Relaxed crystal structures

YScZrO5 (P4mm), relaxed in r2SCAN:
{"group": "P4mm", "cell": {"a": 3.863, "c": 8.203}, "sites": [["Y", "1a", 0, 0, 0], ["Sc", "1b", 0.5, 0.5, 0.2469], ["Zr", "1b", 0.5, 0.5, 0.7171], ["O", "1b", 0.5, 0.5, 0.4859], ["O", "2c", 0.5, 0, 0.151], ["O", "2c", 0.5, 0, 0.8116]]}

YScZrO5 (P21/c), relaxed in r2SCAN:
{"group": "P2_1/n", "cell": {"a": 11.244, "b": 5.238, "c": 7.173, "beta": 110.71}, "sites": [["Sc", "2a", 0, 0, 0], ["Sc", "2d", 0, 0, 0.5], ["Y", "4e", 0.1331, 0.4982, 0.2917], ["Zr", "4e", 0.8168, 0.5779, 0.168], ["O", "4e", 0.9871, 0.8086, 0.2446], ["O", "4e", 0.187, 0.2042, 0.113], ["O", "4e", 0.8526, 0.2968, 0.3945], ["O", "4e", 0.0745, 0.6665, -0.0652], ["O", "4e", 0.8357, 0.7947, 0.4581]]}

YScZrO5 (P-1), relaxed in r2SCAN:
{"group": "P-1", "cell": {"a": 6.272, "b": 8.099, "c": 8.889, "alpha": 111.81, "beta": 89.91, "gamma": 104.49}, "sites": [["Sc", "2i", 0.034, 0.8748, 0.7997], ["Sc", "2i", 0.2186, 0.3965, 0.9543], ["Zr", "2i", 0.6611, 0.1242, 0.8924], ["Y", "2i", 0.3005, 0.1283, 0.5146], ["Y", "2i", 0.416, 0.6235, 0.7079], ["Zr", "2i", 0.872, 0.3435, 0.6269], ["O", "2i", 0.5071, 0.341, 0.0275], ["O", "2i", 0.0033, 0.1557, 0.9639], ["O", "2i", 0.0804, 0.8867, 0.5623], ["O", "2i", 0.5957, 0.1164, 0.6592], ["O", "2i", 0.2096, 0.3479, 0.7154], ["O", "2i", 0.3567, 0.9213, 0.8754], ["O", "2i", 0.5936, 0.3922, 0.5535], ["O", "2i", 0.0506, 0.609, 0.6721], ["O", "2i", 0.7153, 0.8587, 0.7363], ["O", "2i", 0.8629, 0.3917, 0.8715]]}

YScZrO5 (P21/c), relaxed in r2SCAN:
{"group": "P2_1/n", "cell": {"a": 8.929, "b": 10.88, "c": 8.818, "beta": 109.8}, "sites": [["Sc", "4e", 0.9385, 0.0823, 0.8193], ["Sc", "4e", 0.3283, 0.9037, 0.9287], ["Zr", "4e", 0.3299, 0.263, 0.9456], ["Y", "4e", 0.1959, 0.0851, 0.5382], ["Y", "4e", 0.5512, 0.8982, 0.6834], ["Zr", "4e", 0.55, 0.2698, 0.6712], ["O", "4e", 0.4066, 0.0869, 0.0418], ["O", "4e", 0.101, 0.9221, 0.9485], ["O", "4e", 0.9654, 0.0977, 0.5864], ["O", "4e", 0.2979, 0.242, 0.7048], ["O", "4e", 0.302, 0.9278, 0.6914], ["O", "4e", 0.0957, 0.2211, 0.9293], ["O", "4e", 0.4723, 0.1003, 0.5792], ["O", "4e", 0.7892, 0.2216, 0.7187], ["O", "4e", 0.8079, 0.9338, 0.7157], ["O", "4e", 0.5761, 0.2356, 0.9121]]}

YScZrO5 (P-1), relaxed in r2SCAN:
{"group": "P-1", "cell": {"a": 6.279, "b": 7.32, "c": 9.55, "alpha": 112.85, "beta": 90.14, "gamma": 89.08}, "sites": [["Sc", "1a", 0, 0, 0], ["Sc", "1c", 0, 0.5, 0], ["Sc", "2i", 0.156, 0.4399, 0.3493], ["Zr", "2i", 0.5378, 0.2317, 0.9913], ["Zr", "2i", 0.1485, 0.8862, 0.3328], ["Y", "2i", 0.6942, 0.1696, 0.3241], ["Y", "2i", 0.3488, 0.3422, 0.6934], ["O", "2i", 0.4703, 0.3458, 0.2229], ["O", "2i", 0.0443, 0.14, 0.2601], ["O", "2i", 0.8693, 0.2277, 0.9532], ["O", "2i", 0.3228, 0.4185, 0.9419], ["O", "2i", 0.0295, 0.5997, 0.2331], ["O", "2i", 0.3117, 0.0114, 0.9433], ["O", "2i", 0.6633, 0.286, 0.5757], ["O", "2i", 0.1711, 0.0632, 0.5731], ["O", "2i", 0.1828, 0.5051, 0.5721], ["O", "2i", 0.4479, 0.913, 0.2557]]}

YScZrO5 (Cmc21), relaxed in r2SCAN:
{"group": "Cmc2_1", "cell": {"a": 3.992, "b": 10.651, "c": 10.952}, "sites": [["Y", "4a", 0, 0.1912, 0.25], ["Sc", "4a", 0, 0.1371, 0.563], ["Zr", "4a", 0, 0.1335, 0.9421], ["O", "4a", 0, 0.7837, 0.2547], ["O", "4a", 0, 0.0445, 0.1104], ["O", "4a", 0, 0.047, 0.3929], ["O", "4a", 0, 0.2999, 0.0658], ["O", "4a", 0, 0.3089, 0.4343]]}

YScZrO5 (P1), relaxed in r2SCAN:
{"group": "P1", "cell": {"a": 6.298, "b": 8.087, "c": 8.883, "alpha": 112.09, "beta": 89.69, "gamma": 104.56}, "sites": [["Zr", "1a", 0.038, 0.878, 0.798], ["Sc", "1a", 0.9618, 0.1223, 0.2032], ["Sc", "1a", 0.2274, 0.3999, 0.949], ["Sc", "1a", 0.7803, 0.599, 0.0441], ["Y", "1a", 0.6656, 0.131, 0.8871], ["Y", "1a", 0.346, 0.8713, 0.104], ["Zr", "1a", 0.3157, 0.1271, 0.5107], ["Sc", "1a", 0.6728, 0.8678, 0.4739], ["Y", "1a", 0.4219, 0.6199, 0.6981], ["Y", "1a", 0.5842, 0.3805, 0.2917], ["Zr", "1a", 0.8743, 0.3326, 0.6068], ["Zr", "1a", 0.1235, 0.6581, 0.3812], ["O", "1a", 0.513, 0.3608, 0.0368], ["O", "1a", 0.4939, 0.6392, 0.9536], ["O", "1a", 0.0313, 0.1523, 0.9582], ["O", "1a", 0.9786, 0.8415, 0.0253], ["O", "1a", 0.121, 0.9125, 0.5753], ["O", "1a", 0.9106, 0.0858, 0.4285], ["O", "1a", 0.595, 0.1154, 0.6333], ["O", "1a", 0.3995, 0.8831, 0.3535], ["O", "1a", 0.2101, 0.3307, 0.6935], ["O", "1a", 0.7961, 0.6695, 0.3003], ["O", "1a", 0.3572, 0.9067, 0.8589], ["O", "1a", 0.6525, 0.0947, 0.1307], ["O", "1a", 0.586, 0.3833, 0.5485], ["O", "1a", 0.4089, 0.6103, 0.4413], ["O", "1a", 0.0528, 0.6094, 0.6584], ["O", "1a", 0.9457, 0.3889, 0.3483], ["O", "1a", 0.724, 0.8463, 0.7023], ["O", "1a", 0.2836, 0.1521, 0.2879], ["O", "1a", 0.8753, 0.4029, 0.8568], ["O", "1a", 0.1275, 0.5907, 0.1339]]}

YScZrO5 (P-1), relaxed in r2SCAN:
{"group": "P-1", "cell": {"a": 6.353, "b": 8.056, "c": 8.812, "alpha": 112.77, "beta": 88.71, "gamma": 104.27}, "sites": [["Sc", "2i", 0.0331, 0.876, 0.7974], ["Y", "2i", 0.2171, 0.3902, 0.9433], ["Y", "2i", 0.6596, 0.1204, 0.889], ["Sc", "2i", 0.3281, 0.1266, 0.5166], ["Zr", "2i", 0.4104, 0.626, 0.6969], ["Zr", "2i", 0.8788, 0.3315, 0.6007], ["O", "2i", 0.515, 0.3603, 0.0641], ["O", "2i", 0.0083, 0.1417, 0.9611], ["O", "2i", 0.112, 0.9233, 0.5811], ["O", "2i", 0.5967, 0.1223, 0.6415], ["O", "2i", 0.2156, 0.3476, 0.6746], ["O", "2i", 0.3532, 0.8945, 0.8549], ["O", "2i", 0.6009, 0.4053, 0.5547], ["O", "2i", 0.0727, 0.6129, 0.6492], ["O", "2i", 0.707, 0.8284, 0.7052], ["O", "2i", 0.8778, 0.3949, 0.8532]]}

YScZrO5 (P-1), relaxed in r2SCAN:
{"group": "P-1", "cell": {"a": 6.371, "b": 7.244, "c": 9.603, "alpha": 113.03, "beta": 90.28, "gamma": 90.08}, "sites": [["Sc", "1a", 0, 0, 0], ["Sc", "1c", 0, 0.5, 0], ["Sc", "2i", 0.1694, 0.4282, 0.3522], ["Y", "2i", 0.5422, 0.2414, 0.9943], ["Y", "2i", 0.1479, 0.8851, 0.3246], ["Zr", "2i", 0.691, 0.1545, 0.3122], ["Zr", "2i", 0.3639, 0.3352, 0.6744], ["O", "2i", 0.4792, 0.3371, 0.2553], ["O", "2i", 0.0155, 0.1531, 0.266], ["O", "2i", 0.8867, 0.2162, 0.9373], ["O", "2i", 0.3244, 0.4318, 0.9005], ["O", "2i", 0.1035, 0.5544, 0.2129], ["O", "2i", 0.3031, -0.0026, 0.9304], ["O", "2i", 0.633, 0.282, 0.547], ["O", "2i", 0.1808, 0.0843, 0.5878], ["O", "2i", 0.176, 0.4856, 0.5807], ["O", "2i", 0.4739, 0.921, 0.2684]]}

YScZrO5 (P31m), relaxed in r2SCAN:
{"group": "P31m", "cell": {"a": 6.332, "c": 8.738}, "sites": [["Y", "1a", 0, 0, 0], ["Y", "2b", "1/3", "2/3", 0.0325], ["Sc", "3c", 0.2993, 0, 0.6737], ["Zr", "3c", 0.6292, 0, 0.3692], ["O", "1a", 0, 0, 0.7464], ["O", "2b", "1/3", "2/3", 0.3012], ["O", "3c", 0.2785, 0, 0.4242], ["O", "3c", 0.3667, 0, 0.9027], ["O", "3c", 0.624, 0, 0.6184], ["O", "3c", 0.6946, 0, 0.1346]]}

Sc2ZrO5 (P21/c), relaxed in r2SCAN:
{"group": "P2_1/n", "cell": {"a": 8.653, "b": 10.64, "c": 8.637, "beta": 109.22}, "sites": [["Sc", "4e", 0.9408, 0.0814, 0.8185], ["Sc", "4e", 0.3357, 0.9047, 0.9264], ["Sc", "4e", 0.3303, 0.2631, 0.9575], ["Zr", "4e", 0.1973, 0.0851, 0.5382], ["Sc", "4e", 0.547, 0.8925, 0.6786], ["Zr", "4e", 0.547, 0.267, 0.6691], ["O", "4e", 0.4132, 0.0821, 0.063], ["O", "4e", 0.099, 0.9238, 0.942], ["O", "4e", 0.9796, 0.0868, 0.5944], ["O", "4e", 0.2883, 0.2306, 0.702], ["O", "4e", 0.2969, 0.9321, 0.6802], ["O", "4e", 0.0875, 0.2274, 0.928], ["O", "4e", 0.4657, 0.0958, 0.5732], ["O", "4e", 0.7926, 0.2251, 0.7149], ["O", "4e", 0.7923, 0.9354, 0.7001], ["O", "4e", 0.5757, 0.242, 0.9149]]}

Sc2ZrO5 (P31m), relaxed in r2SCAN:
{"group": "P31m", "cell": {"a": 6.194, "c": 8.566}, "sites": [["Sc", "1a", 0, 0, 0], ["Sc", "2b", "1/3", "2/3", 0.0139], ["Sc", "3c", 0.3018, 0, 0.6696], ["Zr", "3c", 0.6311, 0, 0.3483], ["O", "1a", 0, 0, 0.7608], ["O", "2b", "1/3", "2/3", 0.2662], ["O", "3c", 0.2851, 0, 0.4102], ["O", "3c", 0.3961, 0, 0.897], ["O", "3c", 0.6298, 0, 0.6065], ["O", "3c", 0.7115, 0, 0.1133]]}
